Relaxed point defects in Ga2ZnSiN4 (Pmn21)

Each is one defect in a periodic cell, named by the atoms that it adds and removes. Nearby atoms may have rearranged, and its site needn't be the most stable one. Unless it was free, the lattice is the bulk crystal's, which may come from another functional.

One interstitial N atom (Ga16N33Si8Zn8, charge +3), loosely relaxed in r2SCAN:
65
Lattice="6.3091 5.3704 -5.1044 6.3091 -5.3704 -5.1044 -6.3091 5.3704 -5.1044" pbc="T T T"
N 6.295 4.351 -13.561
Ga 4.688 3.576 -12.756
Ga 7.872 3.597 -12.738
N 3.176 0.991 -11.058
N 9.451 1.03 -11.02
N 3.135 6.393 -11.013
N 1.412 3.638 -10.839
N 4.872 3.609 -10.813
N 7.714 3.613 -10.81
N 1.412 8.993 -10.802
N 6.298 0.737 -10.733
Ga 1.517 1.766 -10.683
Ga 4.732 1.772 -10.235
Ga 7.871 1.774 -10.203
Si 6.296 4.408 -10.191
Zn 3.151 4.517 -10.225
Ga 1.564 7.15 -10.203
N 6.287 -0.996 -8.45
N 1.902 1.627 -8.495
N 6.287 4.332 -8.458
N -0.036 4.388 -8.475
N -1.809 1.789 -8.272
N 4.576 1.768 -8.277
N 8.008 1.769 -8.263
N -1.748 7.132 -8.285
N 1.727 7.136 -8.258
N 3.174 -0.782 -8.177
N 9.463 -0.711 -8.168
N 3.165 4.675 -8.18
N 1.033 2.076 -7.885
Ga 7.896 -1.723 -7.714
Zn -0.04 6.345 -7.654
Si 3.168 6.356 -7.653
Ga 4.768 -1.821 -7.632
Zn 6.355 0.861 -7.644
Si 9.403 0.956 -7.648
Ga -1.62 3.616 -7.645
Ga 4.715 3.616 -7.632
Ga 7.874 3.603 -7.643
Zn -0.426 0.645 -7.51
Si 3.453 0.749 -7.549
Ga 1.524 4.139 -7.47
N 3.151 1.017 -5.914
N 4.884 -1.754 -5.702
N -1.422 3.617 -5.714
N 4.881 3.619 -5.704
N 6.269 -4.641 -5.632
N -0.024 0.726 -5.581
N 6.299 0.741 -5.62
N 1.424 3.652 -5.65
Ga 4.71 -3.59 -5.1
Zn 3.131 -0.901 -5.091
Si 6.296 -0.923 -5.125
Ga -1.61 1.792 -5.1
Ga 1.553 1.767 -5.104
Ga 4.751 1.79 -5.1
Si 6.304 4.431 -5.102
Zn -3.165 4.497 -5.13
Si -0.045 4.457 -5.075
Zn 3.199 4.547 -5.073
N -1.733 1.764 -3.168
N 1.728 1.765 -3.153
N 3.134 -0.743 -3.084
Zn -0.038 0.825 -2.626
Si 3.163 0.915 -2.599

One interstitial N atom (Ga16N33Si8Zn8, charge -1), loosely relaxed in r2SCAN:
65
Lattice="6.3091 5.3704 -5.1044 6.3091 -5.3704 -5.1044 -6.3091 5.3704 -5.1044" pbc="T T T"
N 6.265 4.266 -13.606
Ga 4.701 3.564 -12.752
Ga 7.902 3.696 -12.776
N 3.164 1.03 -11.09
N 9.48 1.066 -11.024
N 3.155 6.431 -11.04
N 1.43 3.667 -10.914
N 6.319 0.761 -10.756
N 4.878 3.585 -10.805
N 7.721 3.656 -10.825
N 1.435 9.012 -10.824
Ga 1.592 1.825 -10.334
Ga 4.726 1.749 -10.188
Ga 7.882 1.804 -10.234
Si 6.281 4.423 -10.178
Zn 3.16 4.544 -10.246
Ga 1.596 7.178 -10.199
N 6.334 -0.988 -8.513
N 2.092 2.131 -8.527
N 0.011 4.387 -8.507
N 6.324 4.339 -8.444
N -1.802 1.8 -8.308
N 8.032 1.774 -8.289
N -1.715 7.123 -8.278
N 1.763 7.185 -8.259
N 3.186 -0.701 -8.221
N 9.479 -0.709 -8.19
N 4.657 1.731 -8.24
N 3.233 4.75 -8.21
Ga 7.903 -1.776 -7.756
Ga 4.751 -1.697 -7.686
Zn 6.342 0.871 -7.66
Si 9.433 0.962 -7.678
Ga -1.558 3.624 -7.684
Ga 4.731 3.592 -7.677
Ga 7.907 3.61 -7.663
Ga 1.638 3.778 -7.701
Zn 0.022 6.275 -7.68
Si 3.193 6.386 -7.659
Zn -0.355 0.69 -7.588
Si 3.142 0.962 -7.628
N 1.387 1.285 -7.464
N 3.319 1.014 -5.875
N 1.46 3.692 -5.764
N 4.919 -1.726 -5.74
N -1.39 3.636 -5.745
N 4.903 3.645 -5.739
N 6.331 -4.612 -5.624
N 6.37 0.766 -5.623
N -0.127 0.693 -5.516
Ga 1.559 1.743 -5.402
Ga 4.763 -3.564 -5.134
Si 6.338 -0.903 -5.147
Zn 3.173 -0.832 -5.124
Ga -1.591 1.813 -5.083
Ga 4.811 1.806 -5.099
Si 0.03 4.463 -5.144
Zn 3.186 4.543 -5.128
Si 6.315 4.451 -5.12
Zn -3.137 4.552 -5.142
N 1.753 1.763 -3.273
N 3.166 -0.737 -3.092
N -1.711 1.837 -3.145
Zn 0.031 0.884 -2.631
Si 3.154 0.944 -2.624

One interstitial N atom (Ga16N33Si8Zn8, charge -3), loosely relaxed in r2SCAN:
65
Lattice="6.3091 5.3704 -5.1044 6.3091 -5.3704 -5.1044 -6.3091 5.3704 -5.1044" pbc="T T T"
N 6.313 4.352 -13.607
Ga 4.716 3.564 -12.91
Ga 7.913 3.702 -12.778
Si 3.153 6.284 -12.758
N 9.464 1.079 -10.988
N 4.931 3.645 -11.003
N 3.161 6.376 -11.017
N 1.413 3.568 -10.831
N 7.713 3.62 -10.837
N 1.39 8.969 -10.846
N 6.29 0.739 -10.745
Ga 4.676 1.782 -10.436
Si 6.275 4.422 -10.254
Ga 7.857 1.787 -10.218
Si 0.045 4.4 -10.174
Zn 3.181 4.388 -10.155
Ga 1.613 7.15 -10.167
Ga 1.773 1.796 -10.072
N 3.534 2.294 -9.097
N 6.328 -1.064 -8.485
N 6.251 4.3 -8.511
N -0.033 4.314 -8.434
N -1.761 7.091 -8.4
N -1.765 1.736 -8.277
N 8.074 1.744 -8.282
N 3.173 -0.652 -8.224
N 9.427 -0.746 -8.184
N 1.744 7.211 -8.223
N 1.496 1.69 -8.08
N 3.092 4.723 -8.12
Ga 4.651 3.434 -7.758
Zn -0.017 6.238 -7.76
Ga 4.711 -1.695 -7.661
Si 3.229 1.111 -7.723
Ga -1.616 3.573 -7.665
Ga 1.568 3.568 -7.653
Ga 7.841 3.577 -7.685
Ga 7.89 -1.84 -7.649
Zn 6.523 0.729 -7.557
Zn -0.119 0.803 -7.601
Si 3.137 6.356 -7.619
N 4.893 1.569 -7.31
N -3.172 6.264 -6.118
N 2.986 0.984 -5.889
N 4.909 -1.737 -5.716
N -1.433 3.6 -5.716
N 1.394 3.641 -5.703
N 4.844 3.73 -5.684
N 6.373 -4.602 -5.619
N -0.084 0.727 -5.573
N 6.474 0.668 -5.455
Ga 4.747 1.739 -5.375
Zn 3.148 -0.845 -5.175
Ga 4.79 -3.596 -5.115
Ga -1.607 1.765 -5.071
Ga 1.493 1.77 -5.145
Si -0.018 4.44 -5.113
Zn -3.179 4.533 -5.144
Zn 3.128 4.537 -5.136
Si 6.288 4.467 -5.135
N 3.121 -0.809 -3.159
N 1.689 1.722 -3.213
N -1.751 1.797 -3.13
Si 3.128 0.88 -2.704
Zn -0.021 0.819 -2.547

One interstitial N atom (Ga16N33Si8Zn8, charge +2, atomic moments summing to 0.7 μB), loosely relaxed in r2SCAN:
65
Lattice="6.3091 5.3704 -5.1044 6.3091 -5.3704 -5.1044 -6.3091 5.3704 -5.1044" pbc="T T T"
N 6.29 4.351 -13.559
Ga 4.684 3.577 -12.76
Ga 7.881 3.603 -12.746
N 3.183 0.997 -11.069
N 9.452 1.037 -11.012
N 3.132 6.399 -11.005
N 1.411 3.622 -10.824
N 4.872 3.613 -10.817
N 7.714 3.625 -10.814
N 1.414 8.996 -10.807
N 6.3 0.739 -10.73
Ga 1.546 1.748 -10.542
Ga 4.739 1.772 -10.236
Ga 7.867 1.782 -10.207
Si 6.293 4.413 -10.187
Zn 3.145 4.518 -10.22
Ga 1.556 7.153 -10.201
N 1.965 1.555 -8.528
N 6.286 4.342 -8.454
N -0.044 4.426 -8.466
N 6.29 -1.002 -8.444
N -1.819 1.784 -8.273
N 4.606 1.769 -8.28
N 8.006 1.773 -8.264
N -1.755 7.136 -8.297
N 1.726 7.139 -8.257
N 3.184 -0.779 -8.173
N 9.454 -0.709 -8.16
N 3.141 4.664 -8.168
N 1.049 2.026 -7.886
Ga 7.89 -1.743 -7.694
Ga -1.614 3.617 -7.653
Zn -0.042 6.332 -7.657
Ga 4.758 -1.811 -7.633
Si 3.38 0.808 -7.608
Zn 6.34 0.863 -7.648
Si 9.398 0.958 -7.642
Ga 4.713 3.613 -7.64
Ga 7.876 3.611 -7.649
Si 3.156 6.347 -7.645
Zn -0.398 0.67 -7.526
Ga 1.503 4.032 -7.492
N 3.149 1.029 -5.937
N 4.888 -1.753 -5.699
N -1.418 3.617 -5.716
N 4.88 3.624 -5.709
N 6.279 -4.644 -5.631
N -0.033 0.724 -5.582
N 6.301 0.739 -5.624
N 1.424 3.67 -5.64
Ga 4.722 -3.59 -5.101
Zn 3.141 -0.876 -5.105
Si 6.3 -0.921 -5.115
Ga -1.608 1.793 -5.091
Ga 1.551 1.778 -5.129
Ga 4.745 1.787 -5.116
Si 6.304 4.431 -5.103
Zn -3.159 4.503 -5.129
Si -0.037 4.458 -5.068
Zn 3.191 4.548 -5.071
N -1.739 1.758 -3.16
N 1.723 1.764 -3.173
N 3.136 -0.734 -3.091
Zn -0.028 0.839 -2.605
Si 3.153 0.926 -2.599

One interstitial N atom (Ga16N33Si8Zn8, charge -2, atomic moments summing to 0.8 μB), loosely relaxed in r2SCAN:
65
Lattice="6.3091 5.3704 -5.1044 6.3091 -5.3704 -5.1044 -6.3091 5.3704 -5.1044" pbc="T T T"
N 6.305 4.35 -13.61
Ga 4.712 3.576 -12.892
Ga 7.901 3.682 -12.783
N 9.455 1.067 -11.001
N 4.915 3.647 -10.98
N 3.151 6.38 -11.021
N 1.428 3.57 -10.806
N 7.711 3.624 -10.839
N 1.388 8.974 -10.848
N 6.292 0.735 -10.739
Ga 4.696 1.786 -10.434
Si 6.276 4.427 -10.25
Ga 7.858 1.788 -10.223
Si 0.031 4.403 -10.178
Zn 3.184 4.441 -10.173
Ga 1.594 7.152 -10.182
Ga 1.68 1.755 -10.108
N 3.68 2.247 -8.976
N 6.332 -1.08 -8.486
N 6.26 4.309 -8.506
N -0.026 4.324 -8.441
N -1.765 7.098 -8.374
N -1.757 1.744 -8.277
N 8.084 1.756 -8.29
N 3.165 -0.672 -8.214
N 9.429 -0.741 -8.187
N 1.73 7.196 -8.239
N 1.524 1.685 -8.136
N 3.099 4.715 -8.137
Ga 4.712 -1.711 -7.663
Si 9.468 0.921 -7.66
Si 3.208 1.057 -7.702
Ga 4.67 3.496 -7.715
Ga -1.61 3.582 -7.665
Ga 1.573 3.568 -7.666
Ga 7.851 3.585 -7.686
Zn -0.016 6.236 -7.739
Ga 7.897 -1.837 -7.643
Zn 6.56 0.712 -7.591
Zn -0.105 0.813 -7.616
Si 3.13 6.352 -7.633
N 4.913 1.536 -7.384
N -3.191 6.308 -6.068
N 3.012 0.998 -5.895
N 4.906 -1.742 -5.717
N -1.437 3.609 -5.717
N 1.395 3.63 -5.717
N 4.842 3.701 -5.697
N 6.337 -4.616 -5.633
N -0.074 0.731 -5.587
N 6.423 0.682 -5.501
Ga 4.732 1.75 -5.324
Zn 3.145 -0.849 -5.162
Ga 4.764 -3.597 -5.116
Ga -1.606 1.77 -5.082
Ga 1.499 1.772 -5.136
Si -0.015 4.432 -5.115
Zn -3.179 4.53 -5.139
Zn 3.119 4.536 -5.134
Si 6.284 4.457 -5.135
N 1.69 1.725 -3.205
N 3.127 -0.787 -3.138
N -1.758 1.792 -3.141
Si 3.123 0.895 -2.671
Zn -0.031 0.829 -2.563

One interstitial Zn atom (Ga16N32Si8Zn9, charge +2), loosely relaxed in r2SCAN:
65
Lattice="6.3091 5.3704 -5.1044 6.3091 -5.3704 -5.1044 -6.3091 5.3704 -5.1044" pbc="T T T"
N 6.327 4.365 -13.545
Ga 4.746 3.583 -12.804
Ga 7.898 3.589 -12.748
N 3.155 6.552 -11.074
N 3.155 1.007 -11.005
N 9.464 1.007 -11.016
N 6.375 0.683 -10.753
N 1.438 3.574 -10.809
N 4.873 3.574 -10.81
N 7.713 3.605 -10.813
Zn 3.159 4.698 -10.752
N 1.41 8.996 -10.812
Ga 1.465 1.647 -10.302
Ga 4.844 1.65 -10.3
Ga 7.896 1.773 -10.224
Si 0.006 4.42 -10.195
Si 6.305 4.421 -10.196
Ga 1.554 7.167 -10.202
Si 0.001 9.782 -10.175
Zn 3.152 3.035 -9.245
N -0.005 4.35 -8.455
N 6.315 4.35 -8.455
N 6.292 -1.006 -8.44
N -1.719 1.776 -8.292
N 1.762 1.78 -8.283
N 4.546 1.781 -8.283
N 8.028 1.776 -8.291
N 1.741 7.119 -8.268
N 3.155 -0.751 -8.168
N -1.732 7.11 -8.245
N 9.464 -0.709 -8.115
N 3.155 4.596 -8.054
Ga 7.874 -1.787 -7.698
Zn -0.022 0.86 -7.653
Zn 6.331 0.86 -7.653
Si 9.464 1.009 -7.711
Ga -1.595 3.61 -7.653
Ga 7.905 3.61 -7.653
Zn 0.02 6.227 -7.691
Si -3.154 6.294 -7.654
Si 3.155 6.302 -7.656
Ga 4.72 -1.781 -7.644
Si 3.155 0.884 -7.623
Ga 1.474 3.639 -7.508
Ga 4.835 3.639 -7.51
N 3.155 0.993 -5.9
N 4.907 -1.766 -5.709
N -1.409 3.626 -5.708
N 6.243 -4.688 -5.65
N -0.014 0.715 -5.621
N 6.325 0.715 -5.621
N 1.419 3.573 -5.619
N 4.891 3.572 -5.62
Ga 4.722 -3.598 -5.12
Zn 3.155 -0.887 -5.101
Ga 1.571 1.714 -5.081
Ga 4.74 1.714 -5.081
Ga -1.553 1.797 -5.097
Si 0 4.413 -5.07
Zn -3.154 4.486 -5.098
Zn 3.155 4.511 -5.092
N -1.74 1.749 -3.164
N 3.155 -0.734 -3.067
N 1.732 1.741 -3.14
Zn -0.02 0.857 -2.587

One interstitial Zn atom (Ga16N32Si8Zn9, charge +1, atomic moments summing to 0.8 μB), relaxed in r2SCAN:
65
Lattice="6.3091 5.3704 -5.1044 6.3091 -5.3704 -5.1044 -6.3091 5.3704 -5.1044" pbc="T T T"
N 6.357 4.373 -13.561
Ga 4.773 3.574 -12.853
Ga 7.906 3.59 -12.744
N 3.155 6.481 -11.065
N 3.155 0.945 -11.041
N 9.464 1.051 -10.974
N 1.318 3.579 -10.925
N 4.992 3.579 -10.926
N 7.753 3.615 -10.808
Zn 3.156 4.571 -10.824
N 1.421 8.972 -10.819
N 6.333 0.706 -10.741
Ga 1.534 1.719 -10.301
Ga 4.776 1.72 -10.3
Ga 7.874 1.779 -10.209
Si 6.331 4.424 -10.221
Ga 1.568 7.137 -10.197
Si 0.034 9.8 -10.181
Zn 3.154 3.139 -9.14
N 6.262 -0.997 -8.456
N -0.011 4.346 -8.468
N 6.321 4.346 -8.469
N -1.719 1.764 -8.278
N 8.028 1.763 -8.278
N -1.736 7.098 -8.269
N 1.743 7.114 -8.255
N 3.155 -0.744 -8.171
N 1.743 1.771 -8.244
N 4.567 1.771 -8.243
N 9.464 -0.726 -8.136
N 3.155 4.605 -7.863
Ga 7.846 -1.796 -7.748
Si 9.464 0.985 -7.705
Ga -1.599 3.601 -7.657
Ga 7.909 3.601 -7.657
Zn 0.008 6.228 -7.678
Ga 4.713 -1.78 -7.639
Zn -0.014 0.856 -7.649
Si 3.155 0.894 -7.617
Zn 6.323 0.856 -7.649
Si 3.155 6.311 -7.609
Ga 1.453 3.635 -7.491
Ga 4.857 3.635 -7.491
N 3.155 1.007 -5.896
N 4.866 -1.755 -5.704
N -1.42 3.602 -5.715
N 6.286 -4.664 -5.637
N -0.007 0.723 -5.616
N 6.317 0.723 -5.616
N 1.396 3.589 -5.602
N 4.914 3.589 -5.602
Ga 4.745 -3.591 -5.104
Zn 3.155 -0.878 -5.1
Si 6.288 -0.946 -5.117
Ga 1.565 1.724 -5.092
Ga 4.744 1.724 -5.092
Ga -1.568 1.766 -5.093
Si -0.033 4.429 -5.076
Zn -3.154 4.478 -5.102
Zn 3.155 4.527 -5.122
N -1.743 1.744 -3.151
N 1.736 1.728 -3.164
N 3.155 -0.748 -3.084
Zn -0.008 0.857 -2.574
Si 3.155 0.908 -2.566

One interstitial Ga atom (Ga17N32Si8Zn8, charge +3), loosely relaxed in r2SCAN:
65
Lattice="6.3091 5.3704 -5.1044 6.3091 -5.3704 -5.1044 -6.3091 5.3704 -5.1044" pbc="T T T"
N 6.335 4.359 -13.532
Ga 4.761 3.551 -12.822
Ga 7.907 3.572 -12.746
N 3.154 6.57 -11.086
N 3.155 0.998 -10.996
N 9.464 0.977 -11.024
Zn 3.165 4.699 -10.963
N 6.39 0.655 -10.756
N 1.477 3.54 -10.765
N 4.838 3.541 -10.771
N 7.696 3.585 -10.815
N 1.406 8.982 -10.809
Ga 1.448 1.585 -10.315
Ga 4.86 1.591 -10.311
Ga 7.9 1.756 -10.234
Si 0.012 4.406 -10.18
Si 6.3 4.406 -10.181
Ga 1.556 7.153 -10.2
Si 0 9.759 -10.165
Ga 3.146 3.104 -9.3
N 6.286 -1.012 -8.426
N -0.001 4.338 -8.445
N 6.31 4.338 -8.446
N -1.713 1.774 -8.304
N 1.803 1.821 -8.325
N 4.503 1.821 -8.325
N 8.023 1.774 -8.304
N 1.743 7.098 -8.271
N 3.155 -0.755 -8.171
N -1.728 7.088 -8.238
N 9.465 -0.716 -8.087
N 3.154 4.539 -8.036
Ga 7.861 -1.818 -7.713
Zn -0.038 0.849 -7.651
Si 9.464 1.033 -7.727
Zn 0.03 6.211 -7.691
Si -3.154 6.276 -7.651
Si 3.154 6.28 -7.664
Ga 4.713 -1.799 -7.641
Zn 6.349 0.848 -7.65
Si 3.155 0.879 -7.63
Ga -1.596 3.604 -7.649
Ga 7.905 3.603 -7.65
Ga 1.45 3.626 -7.467
Ga 4.856 3.624 -7.474
N 3.154 0.977 -5.907
N 6.227 -4.718 -5.653
N 4.925 -1.787 -5.71
N -1.405 3.612 -5.704
N -0.019 0.695 -5.625
N 6.328 0.694 -5.625
N 1.421 3.547 -5.59
N 4.888 3.546 -5.594
Ga 4.718 -3.615 -5.129
Zn 3.155 -0.909 -5.105
Ga 1.571 1.685 -5.072
Ga 4.739 1.685 -5.074
Ga -1.556 1.784 -5.096
Si 0 4.391 -5.058
Zn -3.154 4.453 -5.097
Zn 3.155 4.494 -5.087
N -1.744 1.728 -3.166
N 3.155 -0.747 -3.067
N 1.728 1.718 -3.131
Zn -0.031 0.84 -2.587

One interstitial Ga atom (Ga17N32Si8Zn8, charge +1), loosely relaxed in r2SCAN:
65
Lattice="6.3091 5.3704 -5.1044 6.3091 -5.3704 -5.1044 -6.3091 5.3704 -5.1044" pbc="T T T"
N 6.372 4.402 -13.611
Ga 4.83 3.515 -12.958
Ga 7.903 3.609 -12.736
N 5.274 3.464 -11.094
N 3.171 6.529 -11.063
N 3.138 0.99 -11.015
N 9.441 1.032 -10.951
Zn 3.764 4.705 -10.987
N 1.207 3.477 -10.809
N 7.868 3.634 -10.789
N 1.407 8.953 -10.828
N 6.297 0.72 -10.69
Ga 1.454 1.606 -10.314
Si 6.423 4.405 -10.251
Ga 4.73 1.806 -10.228
Ga 7.854 1.785 -10.205
Ga 1.56 7.11 -10.179
Ga 2.765 3.521 -9.445
N 6.269 4.332 -8.502
N 6.263 -1.017 -8.394
N -0.065 4.354 -8.421
N -1.727 1.774 -8.275
N 8.009 1.762 -8.272
N 1.771 1.85 -8.314
N -1.763 7.065 -8.309
N 3.134 -0.712 -8.185
N 4.588 1.758 -8.242
N 1.702 7.126 -8.233
N 9.472 -0.734 -8.07
N 3.02 4.597 -7.831
Zn -0.015 0.866 -7.664
Si 3.158 0.942 -7.656
Si 9.446 1.01 -7.705
Ga 7.856 3.595 -7.66
Ga 4.676 -1.764 -7.617
Ga 7.846 -1.785 -7.623
Zn 6.306 0.854 -7.632
Ga -1.645 3.609 -7.619
Ga 4.729 3.598 -7.589
Zn -0.03 6.23 -7.623
Si 3.1 6.309 -7.583
Ga 1.374 3.617 -7.412
N 3.12 1.037 -5.923
N 6.213 -4.702 -5.678
N 4.808 -1.745 -5.683
N -1.425 3.625 -5.678
N 4.882 3.567 -5.652
N 0.002 0.727 -5.621
N 6.314 0.694 -5.597
N 1.374 3.593 -5.542
Ga 4.708 -3.583 -5.105
Si 6.224 -0.965 -5.07
Zn 3.175 -0.824 -5.063
Ga 4.729 1.707 -5.135
Ga -1.556 1.811 -5.056
Si 6.31 4.4 -5.126
Zn -3.172 4.49 -5.103
Zn 3.145 4.512 -5.112
Ga 1.565 1.741 -5.046
Si -0.045 4.453 -5.015
N -1.789 1.74 -3.129
N 1.709 1.741 -3.12
N 3.111 -0.74 -3.044
Zn -0.049 0.837 -2.599
Si 3.132 0.919 -2.543

One interstitial Ga atom (Ga17N32Si8Zn8, charge +2, atomic moments summing to 0.8 μB), loosely relaxed in r2SCAN:
65
Lattice="6.3091 5.3704 -5.1044 6.3091 -5.3704 -5.1044 -6.3091 5.3704 -5.1044" pbc="T T T"
N 6.366 4.368 -13.549
Ga 4.79 3.55 -12.861
Ga 7.916 3.572 -12.743
N 3.155 6.482 -11.068
N 3.155 0.954 -11.025
N 9.464 1.013 -10.985
Zn 3.16 4.568 -10.97
N 1.335 3.548 -10.896
N 4.978 3.549 -10.902
N 7.749 3.596 -10.809
N 1.418 8.962 -10.817
N 6.354 0.677 -10.747
Ga 1.497 1.662 -10.324
Ga 4.811 1.668 -10.321
Ga 7.884 1.763 -10.216
Si 6.333 4.409 -10.215
Ga 1.568 7.126 -10.199
Si 0.033 9.778 -10.171
Ga 3.147 3.183 -9.184
N -0.007 4.332 -8.463
N 6.316 4.332 -8.465
N 6.254 -1.003 -8.442
N -1.716 1.758 -8.286
N 1.774 1.801 -8.284
N 4.537 1.8 -8.283
N 8.026 1.758 -8.286
N -1.731 7.08 -8.258
N 1.746 7.093 -8.26
N 3.155 -0.75 -8.176
N 9.465 -0.737 -8.106
N 3.153 4.554 -7.868
Ga 7.831 -1.819 -7.752
Zn -0.019 0.849 -7.651
Zn 6.328 0.85 -7.65
Si 9.464 0.997 -7.712
Ga -1.602 3.593 -7.655
Ga 7.91 3.593 -7.655
Zn 0.019 6.208 -7.683
Ga 4.703 -1.799 -7.638
Si 3.156 0.884 -7.626
Si 3.154 6.29 -7.619
Ga 1.424 3.615 -7.452
Ga 4.883 3.615 -7.456
N 3.155 0.995 -5.907
N 4.872 -1.774 -5.705
N -1.417 3.591 -5.712
N 6.263 -4.695 -5.645
N -0.006 0.706 -5.622
N 6.317 0.705 -5.621
N 1.399 3.563 -5.576
N 4.911 3.563 -5.579
Ga 4.734 -3.608 -5.111
Si 6.287 -0.962 -5.109
Zn 3.156 -0.892 -5.101
Ga 1.569 1.696 -5.08
Ga 4.742 1.696 -5.082
Ga -1.567 1.756 -5.095
Si -0.032 4.408 -5.064
Zn -3.154 4.458 -5.104
Zn 3.155 4.504 -5.109
N -1.747 1.723 -3.156
N 1.731 1.711 -3.152
N 3.155 -0.755 -3.078
Zn -0.02 0.837 -2.581
Si 3.155 0.898 -2.558

One interstitial Si atom (Ga16N32Si9Zn8, charge +4), loosely relaxed in r2SCAN:
65
Lattice="6.3091 5.3704 -5.1044 6.3091 -5.3704 -5.1044 -6.3091 5.3704 -5.1044" pbc="T T T"
N 6.285 4.302 -13.609
Ga 4.75 3.56 -12.751
Ga 7.895 3.565 -12.821
Si 3.154 6.358 -12.681
N 3.153 0.969 -11.074
N 9.461 1.107 -10.986
N 3.154 6.402 -10.957
N 7.739 3.635 -10.883
N 6.352 0.715 -10.759
N 1.4 3.583 -10.792
N 4.906 3.584 -10.794
N 1.376 8.969 -10.828
Zn 3.153 4.47 -10.435
Ga 1.558 1.691 -10.32
Ga 4.748 1.692 -10.321
Si 6.336 4.444 -10.274
Ga 7.833 1.825 -10.207
Ga 1.566 7.136 -10.198
Zn 9.445 -0.349 -9.798
N 6.331 -1.069 -8.503
N -0.099 4.396 -8.532
N 6.407 4.396 -8.533
N 1.694 1.68 -8.389
N 4.613 1.68 -8.39
N -1.74 1.753 -8.259
N 8.047 1.753 -8.26
N 1.747 7.05 -8.265
N -1.735 7.107 -8.276
N 3.153 -0.745 -8.162
N 9.462 -0.735 -7.985
Ga 1.385 3.493 -7.991
Ga 4.924 3.492 -7.99
Si 3.154 0.94 -7.805
N 3.154 4.411 -7.809
Ga 4.72 -1.806 -7.716
Zn -0.026 0.807 -7.709
Zn 6.333 0.807 -7.708
Zn 0.01 6.222 -7.665
Ga 7.865 -1.813 -7.644
Ga -1.611 3.595 -7.649
Ga 7.918 3.595 -7.649
Si 3.153 6.27 -7.603
Si 3.156 3.354 -6.303
N 3.154 1.553 -6.117
N 4.877 -1.738 -5.777
N 1.499 3.589 -5.756
N 4.813 3.587 -5.759
N 6.263 -4.655 -5.656
N -0.019 0.726 -5.682
N 6.327 0.725 -5.682
N -1.376 3.599 -5.723
Si 6.279 -0.927 -5.168
Ga 4.781 -3.55 -5.102
Zn 3.154 -1.088 -5.078
Ga 1.475 1.687 -5.055
Ga 4.833 1.688 -5.056
Ga -1.568 1.765 -5.093
Si 0.019 4.441 -5.126
Si 6.288 4.441 -5.128
Zn -3.155 4.488 -5.127
N -1.75 1.679 -3.16
N 1.733 1.736 -3.171
N 3.154 -0.751 -3.126
Zn -0.013 0.85 -2.562
Si 3.154 0.903 -2.595

One interstitial Si atom (Ga16N32Si9Zn8, charge +3, atomic moments summing to 0.7 μB), loosely relaxed in r2SCAN:
65
Lattice="6.3091 5.3704 -5.1044 6.3091 -5.3704 -5.1044 -6.3091 5.3704 -5.1044" pbc="T T T"
N 6.29 4.299 -13.63
Ga 4.751 3.559 -12.774
Ga 7.896 3.572 -12.816
Si 3.153 6.366 -12.661
N 3.153 0.979 -11.096
N 9.461 1.162 -10.969
N 7.727 3.635 -10.879
N 3.154 6.401 -10.94
N 6.345 0.705 -10.766
N 1.402 3.567 -10.816
N 4.906 3.568 -10.817
N 1.446 8.98 -10.82
Zn 3.153 4.454 -10.458
Ga 1.564 1.691 -10.319
Ga 4.742 1.692 -10.32
Si 6.317 4.433 -10.268
Ga 7.819 1.825 -10.2
Ga 1.575 7.139 -10.192
Zn 9.453 -0.304 -9.749
N 6.325 -1.071 -8.524
N -0.087 4.384 -8.536
N 6.395 4.384 -8.537
N 1.696 1.68 -8.401
N 4.61 1.68 -8.401
N -1.73 7.107 -8.304
N 1.749 7.057 -8.257
N -1.739 1.757 -8.25
N 8.045 1.757 -8.25
N 3.154 -0.722 -8.125
N 9.461 -0.718 -7.931
Ga 1.385 3.478 -7.902
Ga 4.923 3.478 -7.905
Si 3.153 0.978 -7.783
Ga 4.719 -1.799 -7.711
Ga 7.863 -1.813 -7.668
Zn -0.018 0.802 -7.717
Zn 6.323 0.802 -7.716
Ga -1.612 3.605 -7.651
Ga 7.92 3.605 -7.651
N 3.154 4.428 -7.747
Zn 0.013 6.213 -7.676
Si 3.153 6.267 -7.583
N 3.154 1.6 -6.096
Si 3.156 3.46 -6.13
N 1.306 3.487 -5.887
N 5.002 3.485 -5.89
N 4.89 -1.737 -5.774
N 6.27 -4.666 -5.663
N -0.049 0.704 -5.689
N 6.357 0.703 -5.689
N -1.447 3.609 -5.716
Si 6.3 -0.939 -5.163
Si -0.013 4.413 -5.158
Si 6.319 4.412 -5.159
Ga 4.795 -3.548 -5.096
Zn 3.154 -1.089 -5.093
Ga 1.446 1.687 -5.094
Ga 4.862 1.685 -5.093
Ga -1.577 1.769 -5.087
Zn -3.155 4.511 -5.103
N -1.752 1.687 -3.153
N 1.728 1.737 -3.2
N 3.154 -0.744 -3.144
Zn -0.016 0.842 -2.572
Si 3.154 0.913 -2.618
